Relaxed structures from a DFT study of interstitial C near the interface of SiO2 on 4H-SiC(1-100)

They can include metastable forms and reference structures, such as a clean host or a free molecule. Learned potentials proposed many of the starting structures, and made any amorphous part.

A periodic cell (C81H4O69Si112, charge +1, net moment 1 μB), relaxed in r2SCAN:
266
Lattice="12.3112 0 0 0 10.0772 0 -0.1149 0.7693 25.09" pbc="T T T"
C 4.609 7.188 0.146
Si 7.627 5.159 0.184
Si 4.534 5.274 0.167
C 7.763 7.064 0.197
C 1.495 7.18 0.232
H 3.039 10.029 0.168
Si 10.754 5.14 0.345
Si 1.484 5.289 0.307
C 10.745 7.032 0.365
Si 6.166 7.769 1.044
Si 6.099 2.689 1.132
Si 3.031 2.78 1.121
C 9.158 4.538 1.127
C 6.078 4.573 1.05
Si 3.06 7.761 1.12
Si 12.299 2.649 1.155
Si 9.189 2.694 1.222
C -0.006 4.534 1.172
C 3.039 4.674 1.18
Si 9.217 7.756 1.188
Si 12.284 7.758 1.174
C 3.046 9.629 1.192
C 12.237 9.636 1.189
C 6.171 9.652 1.153
C 9.197 9.651 1.173
Si 1.501 0.193 2.034
Si 4.596 0.202 2.013
C 1.531 2.086 2.03
C 4.555 2.1 2.003
Si 7.668 0.188 2.081
Si 10.726 0.184 2.09
C 7.636 2.084 2.065
C 10.746 2.079 2.073
C 6.15 7.115 2.847
Si 6.112 5.216 2.868
Si 9.183 5.21 2.91
Si 12.285 5.2 2.942
Si 3.047 5.25 2.941
C 3.056 7.138 2.912
C 9.209 7.107 2.942
C 12.287 7.101 2.937
Si 1.515 2.707 3.812
Si 4.572 2.709 3.793
Si 7.652 2.705 3.823
Si 10.743 2.703 3.832
C 1.513 4.596 3.839
C 4.586 4.6 3.803
C 7.645 4.593 3.798
C 10.729 4.59 3.815
Si 1.514 7.747 3.813
Si 7.665 7.735 3.8
Si 10.748 7.732 3.827
Si 4.604 7.752 3.773
C 1.501 9.635 3.817
C 4.596 9.64 3.799
C 7.67 9.623 3.841
C 10.736 9.621 3.853
Si 3.048 0.185 4.688
Si 6.126 0.187 4.697
Si 9.202 0.181 4.73
Si 12.281 0.185 4.716
C 3.045 2.081 4.701
C 6.112 2.08 4.692
C 9.198 2.079 4.719
C 12.284 2.082 4.713
Si 1.504 5.227 5.609
Si 4.586 5.228 5.576
Si 7.656 5.226 5.577
Si 10.735 5.225 5.59
C 1.51 7.121 5.601
C 4.596 7.124 5.567
C 7.666 7.117 5.582
C 10.744 7.116 5.605
Si 3.041 2.708 6.469
Si 6.119 2.705 6.456
Si 9.203 2.705 6.489
Si 12.276 2.708 6.484
C 3.05 4.597 6.496
C 6.116 4.592 6.465
C 9.2 4.594 6.479
C 12.268 4.597 6.498
Si 3.056 7.743 6.47
Si 6.132 7.744 6.459
Si 9.203 7.743 6.48
Si 12.278 7.743 6.49
C 3.044 9.632 6.473
C 6.131 9.632 6.473
C 9.207 9.632 6.51
C 12.28 9.632 6.497
C 4.584 2.079 7.336
Si 4.59 10.261 7.334
C 1.5 2.083 7.371
C 7.654 2.079 7.363
C 10.745 2.089 7.395
Si 1.507 10.266 7.369
Si 7.661 10.264 7.372
Si 10.749 10.268 7.392
Si 6.117 5.224 8.229
C 6.142 7.116 8.236
Si 3.048 5.224 8.278
Si 9.203 5.229 8.252
Si 12.259 5.227 8.276
C 3.056 7.119 8.266
C 9.203 7.123 8.261
C 12.27 7.121 8.278
Si 1.486 2.704 9.138
Si 4.585 2.711 9.084
Si 7.655 2.706 9.127
C 7.65 4.592 9.097
Si 1.505 7.747 9.14
Si 4.621 7.727 9.123
Si 7.668 7.748 9.143
C 4.597 9.616 9.1
Si 10.744 2.714 9.177
C 1.488 4.591 9.16
C 4.601 4.593 9.174
C 10.721 4.605 9.204
Si 10.727 7.75 9.166
C 1.507 9.636 9.161
C 7.661 9.635 9.163
C 10.757 9.64 9.18
C 3.061 2.062 9.956
C 6.087 2.071 9.994
C 9.188 2.076 10.023
Si 3.08 10.239 9.98
Si 6.097 10.262 9.996
Si 9.21 10.271 10.039
C -0.024 2.101 10.106
Si -0.018 10.277 10.084
Si 7.654 5.238 10.834
Si 1.468 5.242 10.923
C 1.499 7.131 10.923
C 4.661 7.095 10.913
C 7.681 7.13 10.93
Si 4.638 5.22 10.981
Si 10.712 5.257 11.003
C 10.71 7.154 10.969
Si 3.027 2.731 11.653
Si 6.067 2.727 11.723
Si 3.101 7.694 11.715
Si 9.2 2.676 11.79
C 3.021 4.629 11.793
C 9.118 4.554 11.773
Si 6.166 7.738 11.838
Si -0.044 7.773 11.801
C 3.191 9.557 11.752
C 5.985 9.622 11.787
C 9.197 9.682 11.826
Si -0.038 2.754 11.911
C 6.217 4.577 11.86
C 12.25 4.65 11.928
Si 9.183 7.801 11.854
C 0.02 9.636 11.898
C 4.548 9.709 12.405
C 7.578 2.102 12.644
C 1.594 2.079 12.661
C 10.721 2.083 12.718
Si 1.643 10.233 12.696
Si 7.628 10.298 12.682
C 4.505 2.355 12.766
Si 10.764 10.29 12.8
O 8.707 4.924 13.152
O 3.247 7.043 13.22
O 12.147 7.12 13.3
Si 7.165 4.448 13.525
Si 2.918 5.484 13.474
O 6.416 7.464 13.466
O 9.02 7.506 13.483
Si 0.006 5.526 13.609
Si 4.882 0.831 13.666
H 10.659 2.477 13.743
O 7.316 2.829 13.899
O 1.998 2.666 13.954
Si 3.59 3.064 14.18
O 1.494 5.373 14.198
O 1.9 9.749 14.227
O 7.706 9.652 14.181
Si 7.717 8.02 14.331
O 10.822 9.83 14.37
O 3.879 4.631 14.486
H 5.933 0.687 14.659
O 11.338 5.057 14.799
O 6.637 5.12 14.858
O 4.04 2.124 15.425
O 2.834 7.703 15.74
Si 1.813 8.972 15.656
O 7.694 7.751 15.922
O 0.277 8.514 15.878
Si 11.209 9.384 15.888
O 11.037 3.047 16.446
Si 11.335 4.638 16.365
Si 6.133 5.122 16.391
O 5.106 6.365 16.52
O 9.995 8.615 16.596
O 11.547 0.568 16.82
O 2.311 10.055 16.767
Si 4.192 2.805 16.93
O 5.507 3.703 16.87
Si 4.006 7.48 16.858
O 2.979 3.838 17.145
O 0.465 4.893 17.104
O 10.138 5.406 17.108
O 4.652 8.983 17.097
Si 8.54 8.303 17.241
O 7.442 5.19 17.278
Si 11.715 1.997 17.479
O 0.959 2.392 17.704
Si 3.613 10.091 17.745
O 4.233 1.509 17.883
Si 1.528 3.904 17.852
O 7.799 9.597 17.937
Si 8.814 5.483 18.035
O 3.236 7.083 18.227
O 8.683 7.095 18.345
O 11.055 2.126 18.938
O 8.909 4.323 19.175
O 3.215 9.563 19.217
O 1.783 4.322 19.382
Si 8.03 10.166 19.485
Si 3.336 7.974 19.584
O 9.605 9.76 19.598
O 7.894 1.748 19.773
O 4.823 7.72 20.143
Si 8.564 3.204 20.335
O 11.692 8.121 20.337
O 7.017 9.273 20.442
Si 11.29 2.125 20.546
O 2.081 7.572 20.484
Si 10.677 9.342 20.735
Si 1.196 4.318 20.892
O 0.203 3.051 21.035
O 11.552 10.679 21.037
O 9.906 2.735 21.114
O 0.376 5.711 21.082
Si 0.601 7.317 21.082
Si 6.118 8.032 21.062
O 6.94 6.64 21.235
O 7.788 4.143 21.447
O 2.442 4.129 21.942
O 9.666 8.957 21.927
Si 7.807 5.617 22.165
O 9.243 6.405 22.349
O 5.493 8.329 22.516
O 0.608 7.896 22.576
Si 9.371 7.877 23.061
O 2.937 8.952 23.101
Si 2.748 4.498 23.489
Si 1.407 8.789 23.64
Si 4.476 8.92 23.602
O 4.099 5.41 23.749
O 7.313 5.45 23.714
O 0.774 10.304 23.682
O 4.968 10.485 23.728
O 7.648 0.895 23.852
O 10.497 0.867 23.881
O 1.462 5.415 23.899
O 7.993 8.231 23.892
H 10.698 5.486 24.027
O 10.647 8.123 24.038
Si 6.171 1.113 24.546
Si 11.985 1.036 24.558
Si 9.072 1.203 24.592
O 2.861 3.252 24.566
O 5.958 2.722 24.743
O -0.092 2.655 24.765
O 9.083 2.825 24.811

A periodic cell (C81H4O69Si112, charge -1, net moment 1 μB), relaxed in r2SCAN:
266
Lattice="12.3112 0 0 0 10.0772 0 -0.1149 0.7693 25.09" pbc="T T T"
C 4.629 7.198 0.148
Si 7.648 5.172 0.191
Si 4.551 5.283 0.166
C 7.783 7.076 0.201
C 1.512 7.193 0.231
H 3.061 10.037 0.16
Si 10.776 5.153 0.348
Si 1.502 5.303 0.311
C 10.766 7.044 0.366
C 6.098 4.583 1.048
Si 6.121 2.698 1.129
Si 3.051 2.792 1.116
C 9.179 4.55 1.124
Si 3.08 7.772 1.126
Si 6.187 7.779 1.052
C 6.194 9.663 1.147
Si 0.008 2.661 1.154
Si 9.211 2.706 1.217
C 0.014 4.547 1.173
C 3.058 4.686 1.178
Si -0.007 7.771 1.18
Si 9.238 7.767 1.193
C 3.069 9.641 1.185
C 12.258 9.649 1.181
C 9.219 9.662 1.161
Si 1.524 0.205 2.032
Si 4.619 0.213 2.012
C 1.552 2.098 2.022
C 4.577 2.112 1.993
Si 7.694 0.198 2.078
Si 10.745 0.196 2.086
C 7.66 2.095 2.056
C 10.766 2.091 2.063
C 6.175 7.127 2.849
Si -0.003 5.213 2.95
Si 6.135 5.227 2.875
Si 9.207 5.223 2.915
Si 3.071 5.262 2.946
C 0 7.114 2.938
C 9.234 7.119 2.942
C 3.079 7.151 2.913
Si 1.537 2.72 3.811
Si 4.598 2.722 3.792
Si 7.68 2.717 3.822
Si 10.764 2.715 3.83
C 1.537 4.61 3.839
C 4.611 4.613 3.802
C 7.672 4.605 3.796
C 10.752 4.603 3.813
Si 7.692 7.746 3.811
Si 10.773 7.743 3.838
Si 1.539 7.76 3.826
Si 4.629 7.765 3.784
C 1.523 9.648 3.806
C 7.702 9.634 3.828
C 10.755 9.631 3.837
C 4.624 9.654 3.788
Si -0.014 0.196 4.705
Si 3.073 0.198 4.685
Si 6.161 0.198 4.688
Si 9.229 0.191 4.735
C -0.008 2.095 4.698
C 3.07 2.095 4.686
C 6.142 2.094 4.677
C 9.225 2.09 4.713
Si 1.531 5.241 5.621
Si 4.615 5.242 5.588
Si 7.686 5.238 5.588
Si 10.76 5.237 5.601
C 1.538 7.136 5.607
C 4.624 7.139 5.571
C 7.697 7.128 5.587
C 10.772 7.126 5.609
C 6.177 9.643 6.443
Si -0.016 2.722 6.478
Si 3.068 2.722 6.464
Si 6.155 2.72 6.451
Si 9.233 2.713 6.497
C -0.021 4.612 6.496
C 3.078 4.614 6.495
C 6.149 4.608 6.463
C 9.229 4.604 6.484
Si -0.004 7.754 6.513
Si 3.085 7.761 6.494
Si 6.161 7.757 6.479
Si 9.235 7.752 6.5
C -0.023 9.641 6.463
C 9.239 9.641 6.507
C 3.073 9.65 6.453
C 1.514 2.097 7.333
C 4.622 2.097 7.301
Si 1.507 10.276 7.33
Si 4.642 10.276 7.303
C 7.688 2.088 7.355
C 10.775 2.095 7.396
Si 7.694 10.269 7.379
Si 10.781 10.271 7.405
Si 6.15 5.247 8.243
C 6.167 7.134 8.25
Si -0.026 5.248 8.292
Si 3.08 5.244 8.295
Si 9.234 5.234 8.276
C -0.001 7.135 8.301
C 3.09 7.137 8.281
C 9.241 7.129 8.276
C 4.66 9.64 9.03
Si 1.505 2.732 9.107
Si 4.629 2.741 9.058
Si 7.685 2.708 9.134
C 1.506 4.612 9.149
C 7.68 4.597 9.105
C 1.496 9.651 9.073
Si 10.779 2.714 9.195
C 4.642 4.618 9.166
C 10.753 4.607 9.218
Si 1.563 7.764 9.204
Si 4.635 7.758 9.18
Si 7.698 7.753 9.164
Si 10.768 7.754 9.202
C 7.699 9.639 9.158
C 10.796 9.643 9.192
C 3.08 2.107 9.832
Si 3.089 10.322 9.788
C 6.125 2.076 9.963
C 9.222 2.076 10.03
Si 6.125 10.267 10.012
C 0.018 2.102 10.107
Si 0.04 10.273 10.111
Si 9.246 10.267 10.053
Si 1.513 5.217 10.943
Si 7.667 5.224 10.862
C 7.712 7.123 10.945
Si 4.665 5.209 11.009
Si 10.748 5.248 11.038
C 1.555 7.101 10.986
C 4.702 7.093 10.961
C 10.753 7.143 11.011
C 3.11 9.466 11.266
Si 3.065 2.606 11.587
Si 6.083 2.652 11.727
C 3.054 4.499 11.741
Si 9.235 2.669 11.811
C 9.145 4.547 11.791
Si 0.023 7.746 11.845
Si 6.193 7.784 11.843
C 6.145 9.656 11.792
C 9.254 9.674 11.835
Si 0.013 2.728 11.931
C 6.23 4.524 11.874
C -0.024 4.62 11.947
Si 3.165 7.697 11.903
Si 9.209 7.797 11.881
C 0.048 9.61 11.937
C 1.634 2.002 12.649
C 4.539 2.034 12.602
C 7.626 2.092 12.643
C 10.761 2.056 12.729
C 3.142 9.38 12.728
Si 7.685 10.301 12.678
Si 10.787 10.255 12.809
Si 4.742 10.261 12.946
Si 1.541 10.219 12.975
O 8.714 4.914 13.168
O 3.431 6.721 13.263
O -0.037 7.081 13.35
Si 7.165 4.425 13.535
Si 3.013 5.201 13.465
O 6.419 7.48 13.474
O 9.01 7.52 13.514
Si 0.107 5.479 13.633
H 10.701 2.458 13.75
O 2.139 2.551 13.922
O 7.322 2.81 13.901
Si 3.782 2.707 14.129
O 1.577 5.181 14.221
O 7.71 9.69 14.197
Si 7.694 8.062 14.337
H 5.254 10.127 14.324
O 4.041 4.311 14.368
O 10.773 9.755 14.38
O 1.278 10.025 14.578
O 11.372 5.085 14.805
O 6.669 5.109 14.884
O 4.123 2.005 15.528
O 2.719 7.879 15.699
Si 1.605 9.068 15.835
O 7.62 7.781 15.936
Si 11.126 9.383 15.92
O 0.13 8.441 16.143
Si 11.257 4.69 16.362
Si 6.025 5.192 16.36
O 4.993 6.455 16.376
O 10.949 3.101 16.453
O 9.881 8.686 16.64
O 11.447 0.62 16.794
Si 3.931 7.604 16.761
Si 4.117 2.846 16.913
O 5.394 3.811 16.926
O 10.002 5.439 17.042
O 2.161 10.057 17.009
O 2.872 3.872 17.062
O 4.583 9.092 17.074
O 0.35 4.945 17.176
O 7.28 5.31 17.341
Si 8.441 8.336 17.254
Si 11.637 2.038 17.456
O 0.872 2.436 17.708
Si 1.463 3.941 17.826
Si 3.57 10.173 17.811
O 4.105 1.621 17.987
Si 8.705 5.529 18.012
O 7.709 9.625 17.975
O 3.218 7.168 18.165
O 8.623 7.136 18.37
O 10.983 2.149 18.927
O 8.836 4.347 19.143
O 3.323 9.597 19.311
O 1.78 4.34 19.363
Si 7.987 10.188 19.502
Si 3.364 7.989 19.557
O 9.565 9.779 19.609
O 7.863 1.769 19.797
O 4.835 7.646 20.132
Si 8.536 3.234 20.318
O 11.698 8.16 20.333
Si 11.26 2.163 20.521
O 2.093 7.584 20.451
O 6.988 9.294 20.477
Si 10.663 9.37 20.721
Si 1.191 4.341 20.866
O 0.182 3.083 21.007
O 11.524 10.717 21.022
O 9.887 2.787 21.102
O 0.378 5.74 21.068
Si 0.617 7.347 21.058
Si 6.107 8.024 21.056
O 6.965 6.659 21.245
O 7.778 4.162 21.453
O 2.428 4.148 21.934
O 9.677 8.967 21.93
Si 7.821 5.632 22.171
O 9.263 6.412 22.357
O 5.476 8.312 22.509
O 0.633 7.914 22.56
Si 9.388 7.888 23.062
O 2.951 8.974 23.109
Si 2.752 4.516 23.48
Si 1.421 8.8 23.638
Si 4.489 8.926 23.606
O 4.106 5.425 23.742
O 7.329 5.465 23.719
O 0.787 10.316 23.673
O 4.999 10.488 23.718
O 7.67 0.908 23.843
O 10.517 0.883 23.872
O 1.471 5.434 23.899
O 8.009 8.24 23.893
H 10.724 5.503 24.03
O 10.665 8.136 24.037
Si 6.195 1.12 24.544
Si 12.003 1.049 24.556
Si 9.094 1.216 24.587
O 2.873 3.27 24.555
O 5.979 2.73 24.736
O -0.073 2.669 24.758
O 9.103 2.838 24.802

A periodic cell (C81H4O69Si112, charge -3, net moment 1 μB), relaxed in r2SCAN:
266
Lattice="12.3112 0 0 0 10.0772 0 -0.1149 0.7693 25.09" pbc="T T T"
Si 4.487 5.306 0.212
Si 7.563 5.281 0.187
C 1.417 7.202 0.221
C 4.536 7.203 0.218
H 2.99 10.04 0.184
Si 10.665 5.177 0.318
Si 1.42 5.314 0.307
C 10.592 7.067 0.289
C 7.589 7.06 0.397
Si 6.041 2.716 1.138
Si 2.972 2.808 1.136
C 6.015 4.588 1.061
C 9.098 4.569 1.129
Si 2.99 7.78 1.137
Si 6.117 7.751 1.125
Si 12.168 7.78 1.114
Si 9.121 2.732 1.217
Si 12.226 2.682 1.156
C 12.232 4.572 1.164
C 2.968 4.698 1.198
Si 9.052 7.743 1.152
C 2.98 9.652 1.212
C 6.102 9.662 1.205
C 9.131 9.666 1.195
C 12.167 9.662 1.186
Si 1.431 0.216 2.038
Si 4.536 0.22 2.038
C 1.461 2.114 2.033
C 4.491 2.122 2.019
Si 7.607 0.209 2.098
Si 10.652 0.204 2.093
C 7.577 2.111 2.076
C 10.682 2.105 2.075
Si 12.214 5.232 2.938
Si 6.049 5.255 2.879
Si 9.118 5.256 2.901
C 6.036 7.147 2.949
C 12.204 7.133 2.908
C 2.978 7.165 2.938
Si 2.982 5.278 2.958
C 9.149 7.146 2.967
Si 1.449 2.738 3.819
Si 4.51 2.739 3.805
Si 7.594 2.738 3.827
Si 10.681 2.736 3.831
C 1.444 4.628 3.85
C 4.521 4.626 3.823
C 7.588 4.624 3.809
C 10.669 4.621 3.823
Si 1.435 7.774 3.813
Si 4.523 7.777 3.828
Si 7.595 7.754 3.825
Si 10.676 7.759 3.828
C 1.433 9.664 3.824
C 4.524 9.669 3.829
C 7.609 9.65 3.861
C 10.677 9.651 3.857
Si 2.982 0.214 4.706
Si 6.066 0.211 4.713
Si 9.145 0.208 4.734
Si 12.214 0.215 4.719
C 2.979 2.112 4.711
C 6.055 2.109 4.7
C 9.143 2.108 4.724
C 12.22 2.113 4.717
Si 1.449 5.258 5.625
Si 4.531 5.258 5.598
Si 7.606 5.255 5.59
Si 10.686 5.256 5.598
C 7.611 7.146 5.617
C 10.698 7.146 5.612
C 1.451 7.153 5.614
C 4.527 7.153 5.617
Si 2.985 2.739 6.482
Si 6.069 2.732 6.466
Si 9.156 2.733 6.495
Si 12.219 2.742 6.489
C 2.996 4.629 6.516
C 6.068 4.621 6.48
C 9.155 4.622 6.492
C 12.217 4.629 6.516
Si 2.999 7.774 6.51
Si 6.074 7.769 6.502
Si 9.16 7.768 6.494
Si 12.224 7.773 6.508
C 2.984 9.665 6.489
C 6.078 9.657 6.489
C 9.161 9.659 6.507
C 12.22 9.664 6.494
C 4.534 2.103 7.337
Si 1.439 0.226 7.372
C 1.437 2.124 7.37
C 7.611 2.104 7.362
C 10.696 2.118 7.406
Si 4.538 10.28 7.359
Si 7.621 10.285 7.375
Si 10.696 10.294 7.4
Si 3.009 5.264 8.308
Si 6.078 5.254 8.253
Si 9.171 5.255 8.273
Si 12.225 5.266 8.303
C 6.091 7.145 8.285
C 9.178 7.146 8.271
C 3.015 7.156 8.304
C 12.23 7.153 8.292
Si 4.545 2.734 9.091
Si 7.617 2.727 9.131
Si 1.437 2.752 9.145
C 7.617 4.614 9.107
C 4.55 9.639 9.124
C 1.431 9.676 9.134
C 7.641 9.652 9.148
Si 10.709 2.745 9.198
C 1.453 4.648 9.193
C 4.57 4.62 9.187
C 10.691 4.635 9.228
Si 1.461 7.795 9.167
Si 4.563 7.754 9.221
Si 7.649 7.764 9.158
Si 10.698 7.774 9.202
C 10.709 9.666 9.178
C 3 2.092 9.906
C 6.064 2.083 9.966
C 9.153 2.102 10.029
Si 2.993 10.28 9.956
Si 6.088 10.277 9.995
C 12.251 2.139 10.123
Si 9.175 10.295 10.056
Si 12.232 10.312 10.099
Si 7.631 5.237 10.858
C 7.721 7.133 10.934
C 1.437 7.254 10.935
Si 4.644 5.208 11.018
Si 1.497 5.322 10.976
Si 10.708 5.29 11.044
C 4.744 7.075 10.997
C 10.693 7.174 11.003
Si 2.973 2.667 11.637
Si 6.017 2.64 11.736
C 2.938 9.614 11.655
Si 9.172 2.7 11.802
C 3.031 4.578 11.794
C 9.107 4.572 11.785
Si -0.055 7.833 11.85
Si 6.257 7.806 11.823
C 6.139 9.667 11.751
C 9.184 9.715 11.848
C 6.192 4.517 11.877
Si 9.196 7.833 11.872
C 12.181 9.688 11.879
Si -0.038 2.771 11.958
C -0.042 4.68 11.953
C 2.164 8.177 12.002
Si 3.759 7.632 12.481
C 4.457 1.982 12.566
C 7.571 2.111 12.644
Si 4.519 10.125 12.598
C 1.549 1.997 12.681
C 10.685 2.129 12.737
Si 1.511 10.095 12.7
Si 7.62 10.329 12.684
Si 10.717 10.338 12.806
O 8.677 4.946 13.159
O 12.148 7.12 13.333
O 6.507 7.479 13.446
Si 7.135 4.44 13.527
O 9.064 7.582 13.515
Si 3.102 5.136 13.566
Si 0.113 5.547 13.623
O 3.951 6.5 13.632
H 10.607 2.533 13.755
O 7.287 2.83 13.902
O 2.075 2.477 13.983
H 4.572 9.818 14.05
Si 3.733 2.532 14.156
O 1.627 5.36 14.178
O 7.631 9.717 14.204
Si 7.741 8.089 14.342
O 1.832 9.812 14.297
O 4.016 4.118 14.427
O 10.848 9.876 14.388
O 11.456 5.087 14.833
O 6.67 5.134 14.871
O 4.206 1.859 15.529
Si 1.862 9.03 15.716
O 2.872 7.747 15.836
O 7.733 7.782 15.929
O 0.328 8.539 15.941
Si 11.257 9.387 15.885
O 11.117 3.038 16.394
Si 11.403 4.635 16.379
Si 6.164 5.127 16.399
O 5.151 6.385 16.499
O 10.079 8.532 16.549
O 11.513 0.558 16.873
Si 4.261 2.759 16.887
O 5.546 3.712 16.885
Si 4.103 7.535 16.907
O 2.356 10.067 16.875
O 3.017 3.789 17.027
O 10.181 5.357 17.128
O 4.736 9.05 17.091
O 0.518 4.87 17.154
Si 8.625 8.299 17.222
O 7.484 5.194 17.288
Si 11.76 2.005 17.462
O 1.011 2.358 17.689
Si 1.62 3.858 17.814
Si 3.704 10.13 17.803
O 8.007 9.642 17.905
O 4.258 1.574 17.991
Si 8.853 5.482 18.055
O 8.759 7.099 18.335
O 3.515 7.132 18.359
O 11.109 2.245 18.912
O 8.953 4.369 19.235
O 1.962 4.26 19.336
O 3.406 9.586 19.29
O 9.86 9.806 19.548
Si 8.251 10.175 19.466
O 8.085 1.759 19.71
Si 3.758 8.035 19.72
O 0.006 8.373 19.982
O 5.247 7.913 20.219
Si 8.653 3.191 20.357
O 7.247 9.346 20.396
Si 11.396 2.21 20.513
Si 11.091 9.352 20.506
O 2.538 7.571 20.685
Si 1.326 4.403 20.818
O 0.602 5.854 20.892
O 11.771 0.696 20.952
O 0.261 3.201 20.989
Si 0.956 7.446 20.964
O 10.016 2.756 21.133
O 6.925 6.431 21.225
Si 6.577 8.074 21.364
O 7.807 3.982 21.506
O 10.406 8.485 21.623
O 2.497 4.185 21.942
Si 7.824 5.49 22.186
O 9.322 6.175 22.272
O 0.68 7.954 22.476
O 7.918 8.341 22.48
Si 9.396 7.784 22.648
O 5.461 8.245 22.596
O 2.93 9.024 23.183
Si 2.73 4.541 23.504
Si 1.39 8.819 23.631
Si 4.484 8.894 23.648
O 7.342 5.406 23.748
O 0.707 10.319 23.686
O 4.064 5.45 23.788
O 4.946 10.477 23.752
O 7.6 0.875 23.887
O 10.437 0.879 23.876
O 1.42 5.433 23.896
H 10.657 5.478 24.02
O 10.279 8.174 23.985
Si 6.13 1.093 24.591
Si 11.919 1.057 24.56
Si 9.016 1.198 24.618
O 2.815 3.286 24.576
O 5.907 2.71 24.768
O 12.159 2.678 24.765
O 9.031 2.826 24.82
